Relaxed structures from a DFT study of an O vacancy near the interface of amorphous La2O3 on amorphous SiO2

They can include metastable forms and reference structures, such as a clean host or a free molecule. Learned potentials proposed many of the starting structures, and made any amorphous part.

A reaction's end (HLa36O123Si35, charge +1), relaxed in r2SCAN:
195
Lattice="11 0 0 0 11 0 0 0 26.0342" pbc="T T T"
O 4.555 5.758 0.009
Si 1.344 3.888 0.068
La 4.904 10.435 0.055
O 5.726 8.084 0.267
O 0.927 8.19 0.36
La 1.338 0.863 0.47
O 7.411 10.825 0.583
La 8.7 2.971 0.742
O 9.975 0.424 0.806
O 2.719 3.351 0.823
O 0.102 3.301 0.929
La 10.31 6.431 0.878
O 3.021 10.451 1.09
La 2.796 6.994 1.369
O 6.082 3.234 1.538
O 8.755 4.98 2.154
La 7.252 8.953 2.436
O 5.391 10.527 2.443
O 0.872 6.062 2.586
O 9.534 8.32 2.597
O 8.611 2.026 2.83
La 6.459 5.265 2.804
O 1.314 0.934 2.949
O 4.099 5.709 2.927
La 10.055 0.02 3.273
La 2.745 3.784 3.297
La 6.37 1.492 3.426
O 2.685 8.26 3.384
La 3.141 10.58 3.468
O 6.408 7.463 4.02
O 4.098 2.2 4.114
La 9.702 3.89 4.129
La 0.227 7.571 4.199
O 7.916 10.276 4.344
O 6.987 3.977 4.573
O 1.036 3.621 4.859
La 4.025 7.128 4.944
O 0.361 9.857 4.923
O 10.117 1.651 5.034
O 3.615 4.91 5.622
O 10.045 5.732 5.616
O 6.26 1.32 5.811
La 1.246 1.471 5.755
La 7.429 8.516 6.035
O 3.058 10.646 5.956
O 1.83 7.334 6.106
La 5.336 3.426 6.178
La 8.457 0.988 6.453
La 1.463 5.083 6.741
O 5.28 8.143 6.852
La 1.356 9.422 7.054
O 8.734 3.051 7.64
O 7.416 10.263 7.642
La 4.898 10.582 7.62
O 10.588 0.151 7.743
O 1.534 2.736 7.725
La 8.843 5.559 7.715
O 8.902 7.878 7.746
O 6.304 4.938 8.084
O 5.046 2.006 8.345
O 10.93 5.164 8.591
O 2.816 10.049 8.665
O 2.929 5.382 8.857
La 4.873 6.758 8.976
La 9.32 9.753 9.119
La 10.595 2.731 9.178
La 7.029 2.967 9.301
La 3.182 2.932 9.396
O 5.181 9.091 9.784
O 8.865 1.306 10.07
O 8.627 4.502 10.211
La 1.172 6.053 10.407
O 0.125 8.473 10.498
O 1.175 3.65 10.752
La 2.935 9.826 10.856
O 2.66 1.222 10.978
O 6.205 6.534 11.088
O 3.215 7.276 11.161
O 8.525 9.778 11.417
O 4.228 3.821 11.559
La 6.378 8.819 11.648
O 6.659 2.519 11.691
La 7.993 5.404 12.092
La 8.474 0.975 12.196
O 4.993 10.63 12.368
Si 5.436 3.225 12.481
La 2.001 2.568 12.601
O 10.661 6.204 12.631
La 10.344 8.694 12.636
La 4.223 6.108 12.805
O 10.838 1.629 12.98
O 1.569 9.766 13.022
O 6.043 4.498 13.272
O 1.948 5.021 13.263
O 4.667 2.116 13.434
H 8.847 3.356 13.449
O 8.198 7.594 13.355
Si 4.835 0.503 13.693
Si 0.565 5.613 13.838
O 5.686 7.724 13.861
O 9.594 10.652 14.005
O 3.444 0.147 14.444
Si 10.596 0.838 14.395
Si 2.085 10.255 14.457
O 6.189 0.356 14.612
Si 7.133 7.75 14.582
O 10.697 4.49 14.673
Si 9.434 3.493 14.823
O 0.907 6.844 14.902
O 0.975 0.298 15.088
O 9.876 2.022 15.321
O 3.486 6.415 15.416
O 2.409 8.945 15.367
O 7.372 9.14 15.393
O 8.2 4.091 15.669
O 7.4 6.584 15.686
Si 2.174 7.404 15.75
Si 6.729 10.515 15.908
O 5.589 4.788 16.182
Si 7.18 5.156 16.375
Si 4.18 5.455 16.596
O 7.833 0.366 16.73
O 3.053 4.343 16.936
O 5.449 10.249 16.862
O 2.044 7.363 17.364
O 0.936 2.917 17.741
O 4.437 6.437 17.854
O 7.568 5.163 17.956
Si 8.279 1.149 18.067
O 9.887 1.342 18.152
O 7.556 2.596 18.158
Si 2.349 3.57 18.177
Si 3.298 7.464 18.412
Si 5.171 9.91 18.416
O 3.891 8.943 18.504
O 3.387 2.418 18.619
Si 10.736 2.571 18.784
O 9.73 3.845 18.921
Si 8.107 3.943 18.885
O 6.512 9.198 19.03
O 4.817 0.269 19.222
O 7.837 0.384 19.408
O 1.944 4.579 19.386
Si 3.747 1.338 19.768
O 2.84 6.976 19.855
Si 7.576 9.929 20.023
O 2.412 0.56 20.248
O 0.363 2.207 20.239
O 9.021 9.221 20.249
O 7.567 4.054 20.4
Si 2.495 5.561 20.546
O 4.382 2.189 20.997
Si 1.091 1.019 21.085
O 3.838 4.846 21.088
O 0.315 8.222 21.225
O 0.026 10.818 21.161
Si 10.239 9.424 21.329
O 6.775 10.103 21.408
O 1.473 5.945 21.752
Si 4.374 3.549 21.87
Si 7.427 3.809 21.988
Si 1.317 7.494 22.274
O 2.845 8.099 22.273
O 5.855 3.86 22.398
O 1.629 1.531 22.525
O 7.996 2.353 22.46
O 8.143 4.995 22.798
O 9.531 9.422 22.773
Si 6.285 10.074 22.913
O 3.464 3.346 23.198
O 4.734 9.684 23.152
Si 3.856 8.351 23.488
O 6.375 0.54 23.589
Si 2.439 2.184 23.773
O 4.898 7.173 23.833
O 0.801 7.769 23.78
O 7.159 9.015 23.762
Si 7.561 1.64 23.863
O 8.988 7.118 24.021
Si 8.744 8.695 23.955
Si 8.313 5.655 24.264
O 8.803 0.842 24.557
O 1.331 2.958 24.697
O 3.367 1.33 24.788
O 0.966 10.336 24.76
O 6.999 2.707 24.905
O 3.029 8.637 24.869
O 6.871 5.926 24.998
Si 1.324 8.818 24.973
O 9.23 4.867 25.286
Si 5.535 6.81 25.311
O 9.178 9.294 25.392
La 4.871 3.481 25.686
O 1.359 5.465 25.909
Si 8.842 10.828 25.875

A reaction's end (HLa36O123Si35, charge +1), relaxed in r2SCAN:
195
Lattice="11 0 0 0 11 0 0 0 26.0342" pbc="T T T"
O 4.513 5.771 0.023
Si 1.31 3.888 0.099
La 4.884 10.439 0.056
O 5.713 8.084 0.289
O 0.882 8.195 0.357
La 1.304 0.845 0.468
O 7.374 10.834 0.584
O 9.933 0.448 0.817
La 8.671 2.973 0.769
O 0.063 3.284 0.941
O 2.684 3.359 0.86
La 10.271 6.446 0.897
O 2.996 10.417 1.08
La 2.752 7.019 1.38
O 5.963 3.248 1.603
O 8.715 4.99 2.157
La 7.22 8.994 2.471
O 5.359 10.551 2.451
O 0.794 6.063 2.62
O 9.525 8.383 2.667
La 6.417 5.311 2.825
O 1.226 0.859 2.91
O 8.543 2.019 2.857
O 4.079 5.792 2.938
La 10.011 0.022 3.273
La 2.787 3.846 3.313
O 2.576 8.26 3.386
La 6.295 1.541 3.463
La 3.116 10.569 3.451
O 6.384 7.494 4.031
La 9.729 3.932 4.111
O 3.869 2.083 4.205
La 0.218 7.585 4.244
O 7.89 10.287 4.388
O 6.855 3.957 4.553
O 1.045 3.649 4.815
O 10.13 1.699 5.02
La 3.993 7.245 4.99
O 0.371 9.924 5.037
La 1.271 1.498 5.639
O 3.637 4.975 5.6
O 9.996 5.739 5.599
O 6.202 1.34 5.822
O 3.277 10.184 5.88
La 7.474 8.445 6.052
O 1.796 7.369 6.193
La 5.316 3.484 6.267
La 8.416 1.001 6.399
La 1.515 5.05 6.771
O 5.356 8.043 6.902
La 1.42 9.505 7.048
O 1.555 2.674 7.607
O 7.441 10.241 7.599
La 4.967 10.551 7.57
O 8.704 3.026 7.652
O 10.563 0.307 7.776
La 8.875 5.542 7.779
O 8.956 7.87 7.784
O 6.341 4.93 8.033
O 5.133 1.991 8.36
O 10.968 5.02 8.598
O 2.779 10.815 8.608
O 2.944 5.288 8.774
La 4.848 6.624 8.947
La 10.577 2.555 9.062
La 9.352 9.799 9.086
La 3.095 2.286 9.366
La 7.024 2.996 9.363
O 4.937 9.095 9.728
O 8.768 1.294 10.093
O 8.584 4.628 10.178
La 1.315 5.688 10.406
O 0.316 8.839 10.371
O 1.265 3.355 10.678
La 2.632 9.677 10.658
O 3.156 7.166 11.047
O 6.154 6.503 11.065
O 2.792 0.952 11.267
O 8.52 9.688 11.338
O 4.209 3.752 11.524
La 6.333 8.811 11.507
O 6.77 2.749 11.782
La 7.952 5.379 12.11
La 8.337 0.885 12.215
O 5.889 10.969 12.423
Si 5.424 3.298 12.503
La 10.355 8.681 12.545
O 10.652 6.214 12.594
La 2.075 2.499 12.665
O 10.837 1.654 12.85
La 4.196 6.153 12.779
O 1.624 9.539 12.945
O 1.924 5.009 13.148
O 5.92 4.601 13.325
O 8.179 7.606 13.306
H 8.886 3.326 13.425
O 4.726 2.155 13.48
Si 5.114 0.576 13.686
Si 0.572 5.621 13.789
O 5.66 7.812 13.77
O 9.759 10.598 13.956
O 3.708 10.855 14.06
Si 10.713 0.848 14.253
Si 2.241 10.18 14.271
Si 7.103 7.79 14.515
O 10.732 4.493 14.643
O 1.234 0.41 14.77
Si 9.483 3.47 14.787
O 0.968 6.84 14.849
O 6.214 0.561 14.891
O 9.987 1.994 15.249
O 2.457 8.967 15.341
O 7.342 9.184 15.326
O 3.519 6.406 15.408
O 8.246 4.097 15.627
O 7.343 6.593 15.614
Si 2.215 7.419 15.718
Si 6.748 10.514 16.005
O 5.613 4.764 16.21
Si 7.206 5.159 16.332
Si 4.203 5.442 16.597
O 7.894 0.248 16.876
O 3.067 4.332 16.934
O 5.459 10.172 16.921
O 2.063 7.39 17.33
O 0.957 2.884 17.746
O 7.621 5.165 17.912
O 4.433 6.428 17.859
Si 8.308 1.133 18.153
O 9.914 1.325 18.214
O 7.593 2.589 18.163
Si 2.365 3.553 18.174
Si 3.291 7.455 18.412
Si 5.176 9.885 18.478
O 3.405 2.407 18.626
O 3.897 8.922 18.578
Si 10.762 2.573 18.807
O 9.761 3.853 18.916
Si 8.138 3.954 18.869
O 6.533 9.206 19.088
O 4.82 0.259 19.259
O 1.936 4.557 19.379
O 7.843 0.428 19.522
Si 3.747 1.334 19.788
O 2.792 6.959 19.838
Si 7.583 9.948 20.082
O 2.407 0.561 20.268
O 0.38 2.228 20.271
O 9.028 9.238 20.282
O 7.597 4.074 20.39
Si 2.465 5.548 20.541
O 4.37 2.192 21.017
Si 1.095 1.029 21.113
O 3.807 4.847 21.096
O 0.319 8.239 21.235
O 0.021 10.836 21.207
Si 10.241 9.436 21.363
O 6.766 10.092 21.458
O 1.441 5.936 21.745
Si 4.364 3.559 21.878
Si 7.424 3.833 21.978
Si 1.309 7.485 22.276
O 2.844 8.074 22.281
O 5.85 3.892 22.371
O 1.637 1.542 22.55
O 7.97 2.375 22.478
O 8.129 5.015 22.808
O 9.521 9.409 22.801
Si 6.261 10.086 22.954
O 3.473 3.355 23.22
O 4.71 9.687 23.188
Si 3.842 8.341 23.504
O 6.337 0.564 23.608
Si 2.437 2.202 23.797
O 4.897 7.175 23.848
O 0.786 7.752 23.78
O 7.141 9.041 23.814
Si 7.527 1.662 23.879
Si 8.725 8.702 23.989
O 8.952 7.124 24.072
Si 8.285 5.651 24.288
O 8.768 0.852 24.562
O 1.325 2.976 24.715
O 0.951 10.327 24.746
O 3.356 1.346 24.818
O 6.968 2.719 24.935
O 3.002 8.613 24.879
O 6.84 5.905 25.027
Si 1.298 8.808 24.969
O 9.207 4.86 25.302
Si 5.513 6.81 25.335
O 9.166 9.309 25.42
La 4.83 3.494 25.708
Si 8.807 10.842 25.883
O 1.314 5.466 25.952

A reaction's end (HLa36O123Si35, charge +1), relaxed in r2SCAN:
195
Lattice="11 0 0 0 11 0 0 0 26.0342" pbc="T T T"
O 4.534 5.774 0.042
Si 1.322 3.888 0.092
La 4.891 10.443 0.056
O 5.722 8.091 0.291
O 0.888 8.196 0.362
La 1.31 0.848 0.469
O 7.379 10.835 0.59
O 9.939 0.446 0.82
La 8.679 2.977 0.769
O 0.073 3.284 0.93
O 2.692 3.354 0.857
La 10.28 6.443 0.904
O 3.003 10.425 1.086
La 2.758 7.027 1.386
O 5.979 3.248 1.593
O 8.723 4.985 2.169
La 7.223 8.993 2.479
O 5.365 10.553 2.456
O 0.813 6.07 2.624
O 9.529 8.371 2.668
La 6.412 5.313 2.811
O 1.229 0.855 2.927
O 8.544 2.017 2.859
O 4.072 5.785 2.947
La 10.012 0.017 3.274
La 2.759 3.853 3.313
O 2.583 8.269 3.399
La 6.297 1.55 3.454
La 3.127 10.575 3.456
O 6.378 7.49 4.033
La 9.691 3.926 4.143
O 3.878 2.108 4.202
La 0.212 7.579 4.255
O 7.893 10.274 4.398
O 6.858 3.964 4.544
O 1.026 3.654 4.831
O 10.124 1.689 5.022
La 3.986 7.229 4.995
O 0.336 9.907 5.058
La 1.264 1.5 5.644
O 3.618 4.973 5.615
O 9.984 5.747 5.621
O 6.206 1.346 5.816
O 3.231 10.248 5.901
La 7.459 8.435 6.065
O 1.792 7.372 6.216
La 5.303 3.475 6.253
La 8.413 0.978 6.396
La 1.504 5.046 6.794
O 5.334 8.052 6.895
La 1.393 9.51 7.063
O 1.522 2.666 7.624
O 8.704 3.008 7.649
O 7.415 10.239 7.612
La 4.944 10.544 7.587
O 10.533 0.301 7.803
La 8.872 5.542 7.803
O 8.923 7.865 7.817
O 6.339 4.926 8.024
O 5.096 1.991 8.357
O 10.966 5.016 8.626
O 2.756 10.818 8.642
O 2.944 5.229 8.806
La 4.829 6.597 8.953
La 10.546 2.551 9.088
La 9.322 9.8 9.112
La 7.01 2.989 9.341
La 3.062 2.276 9.367
O 4.91 9.073 9.722
O 8.741 1.287 10.149
O 8.594 4.582 10.175
La 1.311 5.656 10.45
O 0.291 8.853 10.394
O 1.248 3.326 10.743
La 2.628 9.667 10.674
O 6.117 6.464 11.057
O 3.136 7.163 11.064
O 2.805 0.955 11.31
O 8.48 9.662 11.355
La 6.317 8.741 11.496
O 4.154 3.756 11.592
O 6.705 2.737 11.736
La 8.007 5.296 12.146
La 8.177 0.844 12.238
O 5.819 10.931 12.41
Si 5.415 3.307 12.518
La 10.339 8.657 12.545
O 10.671 6.21 12.592
La 2.221 2.532 12.71
O 10.84 1.688 12.818
H 10.29 2.536 12.842
La 4.19 6.161 12.802
O 1.605 9.547 12.953
O 1.926 5.011 13.181
O 5.922 4.603 13.329
O 8.17 7.562 13.298
O 4.745 2.15 13.501
Si 5.092 0.557 13.693
Si 0.561 5.618 13.824
O 5.654 7.829 13.768
O 9.75 10.644 13.91
O 3.671 10.889 14.091
Si 10.667 0.874 14.323
Si 2.214 10.194 14.276
Si 7.102 7.777 14.509
Si 9.394 3.518 14.56
O 1.208 0.453 14.731
O 10.729 4.533 14.709
O 0.967 6.885 14.834
O 6.221 0.529 14.866
O 9.989 2.054 15.215
O 7.375 9.184 15.294
O 3.511 6.446 15.416
O 2.421 9.009 15.371
O 8.204 4.104 15.566
O 7.309 6.608 15.63
Si 2.198 7.447 15.728
Si 6.766 10.496 15.993
O 5.588 4.776 16.196
Si 7.195 5.145 16.303
Si 4.192 5.464 16.596
O 7.909 0.243 16.854
O 3.05 4.357 16.925
O 5.482 10.146 16.911
O 2.052 7.41 17.341
O 0.969 2.878 17.745
O 7.606 5.15 17.89
O 4.424 6.441 17.866
Si 8.318 1.131 18.133
O 9.924 1.321 18.195
O 7.593 2.579 18.152
Si 2.364 3.569 18.168
Si 3.284 7.468 18.419
Si 5.182 9.886 18.472
O 3.422 2.435 18.617
O 3.894 8.935 18.578
Si 10.763 2.574 18.792
Si 8.136 3.95 18.847
O 9.76 3.849 18.903
O 6.529 9.205 19.1
O 4.826 0.274 19.228
O 1.932 4.568 19.376
O 7.855 0.421 19.5
Si 3.758 1.35 19.77
O 2.79 6.969 19.846
Si 7.587 9.953 20.082
O 2.416 0.579 20.248
O 0.374 2.228 20.262
O 9.028 9.237 20.291
O 7.604 4.069 20.377
Si 2.465 5.553 20.541
O 4.385 2.194 21.007
Si 1.101 1.035 21.098
O 3.807 4.847 21.091
O 0.321 8.238 21.24
O 0.037 10.834 21.196
Si 10.248 9.44 21.364
O 6.773 10.121 21.458
O 1.447 5.938 21.752
Si 4.374 3.561 21.869
Si 7.433 3.833 21.965
Si 1.313 7.486 22.28
O 2.846 8.079 22.286
O 5.859 3.9 22.362
O 1.646 1.544 22.538
O 7.971 2.373 22.474
O 8.14 5.01 22.804
O 9.536 9.423 22.806
Si 6.267 10.093 22.953
O 3.489 3.349 23.215
O 4.718 9.687 23.189
Si 3.846 8.344 23.509
O 6.341 0.565 23.622
Si 2.446 2.2 23.788
O 0.791 7.754 23.785
O 7.149 9.04 23.802
Si 7.533 1.667 23.88
O 4.895 7.175 23.857
Si 8.733 8.705 23.984
O 8.962 7.127 24.059
Si 8.295 5.654 24.28
O 8.773 0.858 24.568
O 1.337 2.981 24.706
O 3.359 1.342 24.813
O 0.953 10.33 24.754
O 6.976 2.728 24.933
O 3.008 8.622 24.884
O 6.851 5.914 25.02
Si 1.303 8.81 24.974
O 9.212 4.868 25.304
Si 5.524 6.815 25.339
O 9.166 9.31 25.419
La 4.837 3.497 25.7
Si 8.81 10.843 25.886
O 1.329 5.468 25.955

A reaction's end (HLa36O123Si35, charge +1), relaxed in HSE06:
195
Lattice="11 0 0 0 11 0 0 0 26.0342" pbc="T T T"
O 4.506 5.78 -0.002
Si 1.318 3.884 0.099
La 4.917 10.432 0.077
O 5.679 8.096 0.293
O 0.917 8.185 0.337
La 1.322 0.847 0.466
O 7.396 10.797 0.603
O 9.948 0.44 0.839
La 8.704 2.994 0.788
O 0.074 3.245 0.913
O 2.685 3.361 0.872
La 10.288 6.471 0.921
O 3.027 10.446 1.079
La 2.763 7.03 1.378
O 5.938 3.292 1.625
O 8.76 4.963 2.193
La 7.244 9.027 2.53
O 5.381 10.597 2.467
O 0.844 6.115 2.611
O 9.521 8.326 2.629
La 6.442 5.349 2.815
O 1.233 0.821 2.904
O 8.527 2.023 2.875
O 4.104 5.812 2.937
La 10.035 0.045 3.282
La 2.802 3.905 3.312
La 6.277 1.617 3.441
O 2.629 8.276 3.384
La 3.143 10.561 3.43
O 6.383 7.509 4.042
O 3.8 2.117 4.24
La 9.707 3.926 4.16
La 0.216 7.589 4.238
O 7.948 10.223 4.439
O 6.793 4.018 4.534
O 1.038 3.693 4.78
O 10.165 1.695 5.019
La 3.99 7.219 4.978
O 0.356 9.896 5.009
La 1.353 1.551 5.551
O 3.611 4.981 5.591
O 9.986 5.741 5.62
O 6.278 1.425 5.758
O 3.239 10.3 5.888
La 7.449 8.424 6.085
O 1.772 7.385 6.161
La 5.301 3.493 6.262
La 8.43 0.962 6.375
La 1.499 5.075 6.767
O 5.31 8.061 6.904
La 1.407 9.537 7.004
O 1.576 2.648 7.567
O 8.714 2.997 7.641
O 7.412 10.236 7.581
La 4.943 10.496 7.604
O 10.544 0.245 7.805
La 8.871 5.518 7.806
O 8.871 7.832 7.834
O 6.316 4.904 8.019
O 5.119 1.951 8.343
O 10.962 4.984 8.597
O 2.775 10.758 8.633
O 2.904 5.418 8.732
La 10.588 2.506 9.002
La 4.844 6.631 8.959
La 9.319 9.771 9.094
La 3.075 2.155 9.338
La 7.025 2.963 9.326
O 4.927 9.069 9.741
O 8.775 1.294 10.079
O 8.514 4.641 10.158
La 1.328 5.632 10.399
O 0.267 8.853 10.389
O 1.286 3.304 10.622
La 2.58 9.62 10.67
O 6.116 6.511 11.08
O 3.13 7.143 11.087
O 2.762 0.891 11.253
O 8.477 9.682 11.33
O 4.172 3.725 11.514
La 6.307 8.806 11.535
O 6.729 2.707 11.73
La 7.903 5.377 12.085
La 8.327 0.881 12.183
Si 5.399 3.264 12.469
La 10.323 8.677 12.539
O 5.899 10.949 12.463
La 2.066 2.476 12.619
O 10.659 6.228 12.582
O 10.829 1.685 12.844
La 4.184 6.124 12.786
O 1.586 9.525 12.944
O 1.901 4.979 13.136
O 5.912 4.564 13.281
O 8.163 7.591 13.303
H 8.845 3.333 13.424
O 4.704 2.133 13.459
Si 5.09 0.561 13.7
Si 0.562 5.615 13.776
O 5.656 7.774 13.779
O 9.742 10.622 13.91
O 3.678 10.837 14.041
Si 10.696 0.864 14.232
Si 2.21 10.171 14.262
Si 7.098 7.78 14.52
O 10.701 4.503 14.625
O 1.209 0.405 14.753
Si 9.464 3.476 14.778
O 0.969 6.817 14.849
O 6.148 0.555 14.934
O 9.971 2.001 15.233
O 2.43 8.959 15.33
O 7.324 9.191 15.306
O 3.509 6.402 15.41
O 8.238 4.103 15.633
O 7.36 6.603 15.634
Si 2.204 7.412 15.715
Si 6.737 10.509 16.015
O 5.619 4.79 16.213
Si 7.214 5.168 16.348
Si 4.204 5.454 16.603
O 7.896 0.263 16.851
O 3.085 4.337 16.954
O 5.489 10.138 16.966
O 2.062 7.4 17.327
O 0.969 2.888 17.751
O 7.628 5.158 17.926
O 4.433 6.45 17.852
Si 8.319 1.132 18.135
O 9.923 1.331 18.198
O 7.606 2.587 18.182
Si 2.38 3.544 18.181
Si 3.285 7.463 18.41
Si 5.182 9.87 18.517
O 3.414 2.386 18.609
O 3.89 8.925 18.6
Si 10.771 2.57 18.804
O 9.776 3.85 18.915
Si 8.155 3.95 18.882
O 6.521 9.182 19.15
O 4.828 0.251 19.28
O 1.961 4.529 19.401
O 7.859 0.403 19.487
Si 3.758 1.336 19.788
O 2.781 6.948 19.825
Si 7.602 9.945 20.091
O 2.421 0.573 20.28
O 0.38 2.215 20.267
O 9.046 9.235 20.279
O 7.638 4.073 20.41
Si 2.477 5.545 20.545
O 4.381 2.216 20.998
Si 1.105 1.032 21.119
O 3.826 4.867 21.106
O 0.339 8.242 21.224
O 0.043 10.832 21.21
Si 10.261 9.435 21.357
O 6.823 10.147 21.478
O 1.458 5.943 21.747
Si 4.382 3.572 21.871
Si 7.444 3.842 21.997
Si 1.333 7.495 22.263
O 2.866 8.084 22.262
O 5.867 3.899 22.361
O 7.979 2.392 22.523
O 1.645 1.553 22.552
O 8.136 5.024 22.835
O 9.541 9.409 22.791
Si 6.289 10.104 22.96
O 3.497 3.355 23.212
O 4.739 9.697 23.158
Si 3.862 8.362 23.483
O 6.354 0.569 23.643
Si 2.455 2.213 23.794
O 4.908 7.195 23.839
O 0.816 7.773 23.764
O 7.164 9.053 23.812
Si 7.531 1.677 23.919
Si 8.745 8.714 23.983
O 8.968 7.138 24.072
Si 8.289 5.678 24.307
O 8.774 0.879 24.606
O 1.351 2.996 24.706
O 3.368 1.368 24.823
O 0.968 10.336 24.765
O 3.025 8.645 24.853
O 6.963 2.722 24.981
O 6.847 5.949 25.037
Si 1.325 8.818 24.959
O 9.191 4.896 25.342
Si 5.505 6.83 25.329
O 9.197 9.327 25.404
La 4.821 3.505 25.728
Si 8.824 10.841 25.902
O 1.309 5.46 25.98

A reaction's end (HLa36O123Si35, charge +1), relaxed in HSE06:
195
Lattice="11 0 0 0 11 0 0 0 26.0342" pbc="T T T"
O 4.527 5.785 0.014
Si 1.33 3.886 0.093
La 4.924 10.439 0.074
O 5.69 8.105 0.293
O 0.925 8.189 0.341
La 1.329 0.852 0.466
O 7.402 10.802 0.606
O 9.956 0.439 0.841
La 8.713 3 0.787
O 0.084 3.246 0.903
O 2.694 3.359 0.87
La 10.298 6.473 0.926
O 3.036 10.457 1.086
La 2.77 7.039 1.384
O 5.957 3.296 1.613
O 8.768 4.961 2.204
La 7.245 9.027 2.534
O 5.389 10.601 2.47
O 0.859 6.125 2.615
O 9.524 8.319 2.631
La 6.44 5.353 2.802
O 1.238 0.818 2.924
O 8.532 2.022 2.874
O 4.099 5.805 2.945
La 10.036 0.04 3.282
La 2.779 3.913 3.314
La 6.282 1.627 3.43
O 2.642 8.286 3.394
La 3.156 10.567 3.436
O 6.38 7.507 4.042
O 3.816 2.143 4.237
La 9.67 3.921 4.188
La 0.205 7.579 4.252
O 7.951 10.211 4.447
O 6.805 4.029 4.527
O 1.019 3.7 4.795
O 10.158 1.686 5.02
La 3.984 7.209 4.983
O 0.321 9.879 5.028
La 1.342 1.555 5.554
O 3.596 4.979 5.604
O 9.971 5.751 5.639
O 6.29 1.436 5.748
O 3.199 10.346 5.906
La 7.44 8.415 6.093
La 5.293 3.485 6.246
O 1.766 7.386 6.181
La 8.43 0.941 6.374
La 1.492 5.07 6.791
O 5.296 8.068 6.897
La 1.381 9.54 7.015
O 1.544 2.639 7.583
O 8.717 2.982 7.641
O 7.39 10.233 7.592
La 4.925 10.477 7.622
O 10.517 0.243 7.831
La 8.871 5.521 7.829
O 8.851 7.83 7.859
O 6.319 4.9 8.012
O 5.087 1.949 8.337
O 10.962 4.979 8.625
O 2.753 10.755 8.662
O 2.908 5.364 8.763
La 10.559 2.504 9.03
La 4.832 6.603 8.967
La 9.293 9.772 9.118
La 3.044 2.139 9.331
La 7.012 2.96 9.306
O 4.903 9.045 9.733
O 8.748 1.286 10.134
O 8.528 4.597 10.158
La 1.327 5.602 10.441
O 0.246 8.863 10.41
O 1.279 3.276 10.684
La 2.577 9.606 10.685
O 6.085 6.472 11.076
O 3.113 7.145 11.107
O 2.788 0.894 11.288
O 8.44 9.655 11.344
La 6.294 8.735 11.527
O 4.13 3.736 11.579
O 6.668 2.694 11.685
La 7.968 5.297 12.126
La 8.167 0.841 12.204
O 5.836 10.913 12.45
Si 5.399 3.278 12.485
La 10.309 8.655 12.539
O 10.676 6.222 12.579
La 2.226 2.506 12.658
O 10.847 1.717 12.81
H 10.299 2.55 12.825
La 4.184 6.132 12.809
O 1.568 9.539 12.951
O 1.903 4.979 13.164
O 5.92 4.566 13.289
O 8.156 7.553 13.297
O 4.725 2.131 13.477
Si 5.073 0.544 13.706
Si 0.551 5.611 13.808
O 5.651 7.792 13.778
O 9.735 10.672 13.861
O 3.643 10.877 14.068
Si 10.653 0.891 14.301
Si 2.185 10.187 14.266
Si 9.369 3.53 14.549
Si 7.098 7.771 14.516
O 1.185 0.448 14.717
O 10.701 4.543 14.689
O 0.97 6.863 14.829
O 6.158 0.53 14.912
O 9.973 2.064 15.191
O 7.356 9.195 15.276
O 3.502 6.44 15.416
O 2.399 9.001 15.355
O 8.198 4.113 15.575
O 7.328 6.622 15.651
Si 2.189 7.441 15.722
Si 6.756 10.495 16.004
O 5.596 4.803 16.199
Si 7.205 5.157 16.319
Si 4.196 5.477 16.602
O 7.911 0.26 16.832
O 3.069 4.364 16.945
O 5.51 10.118 16.954
O 2.052 7.422 17.334
O 0.981 2.884 17.75
O 7.614 5.147 17.906
O 4.425 6.465 17.857
Si 8.329 1.134 18.117
O 9.933 1.33 18.18
O 7.606 2.58 18.172
Si 2.38 3.562 18.174
Si 3.279 7.479 18.415
Si 5.188 9.875 18.509
O 3.43 2.417 18.601
O 3.889 8.941 18.599
Si 10.773 2.575 18.789
O 9.775 3.85 18.903
Si 8.154 3.95 18.861
O 4.835 0.269 19.25
O 6.519 9.186 19.158
O 1.957 4.544 19.398
O 7.87 0.399 19.467
Si 3.77 1.354 19.771
O 2.78 6.962 19.831
Si 7.606 9.952 20.089
O 2.43 0.593 20.261
O 0.375 2.22 20.258
O 9.048 9.238 20.287
O 7.646 4.072 20.398
Si 2.477 5.553 20.543
O 4.397 2.221 20.988
Si 1.113 1.042 21.104
O 3.825 4.87 21.102
O 0.341 8.244 21.228
O 0.059 10.834 21.199
Si 10.269 9.443 21.356
O 6.828 10.174 21.475
O 1.465 5.949 21.753
Si 4.393 3.577 21.862
Si 7.454 3.845 21.984
Si 1.338 7.501 22.266
O 2.869 8.094 22.266
O 5.877 3.912 22.35
O 1.655 1.558 22.541
O 7.98 2.392 22.517
O 8.149 5.021 22.831
O 9.555 9.427 22.794
Si 6.297 10.112 22.957
O 3.514 3.352 23.207
O 4.747 9.701 23.159
Si 3.866 8.369 23.486
O 6.361 0.571 23.653
Si 2.465 2.214 23.785
O 4.906 7.198 23.846
O 0.822 7.779 23.768
O 7.173 9.053 23.798
Si 7.538 1.684 23.918
Si 8.755 8.72 23.976
O 8.981 7.144 24.055
Si 8.3 5.685 24.298
O 8.781 0.888 24.61
O 1.364 3.003 24.698
O 3.371 1.366 24.818
O 0.971 10.342 24.773
O 3.031 8.657 24.857
O 6.971 2.732 24.977
O 6.858 5.962 25.027
Si 1.331 8.824 24.962
O 9.198 4.909 25.344
Si 5.516 6.837 25.331
O 9.196 9.33 25.402
La 4.828 3.511 25.72
Si 8.829 10.845 25.902
O 1.324 5.464 25.985
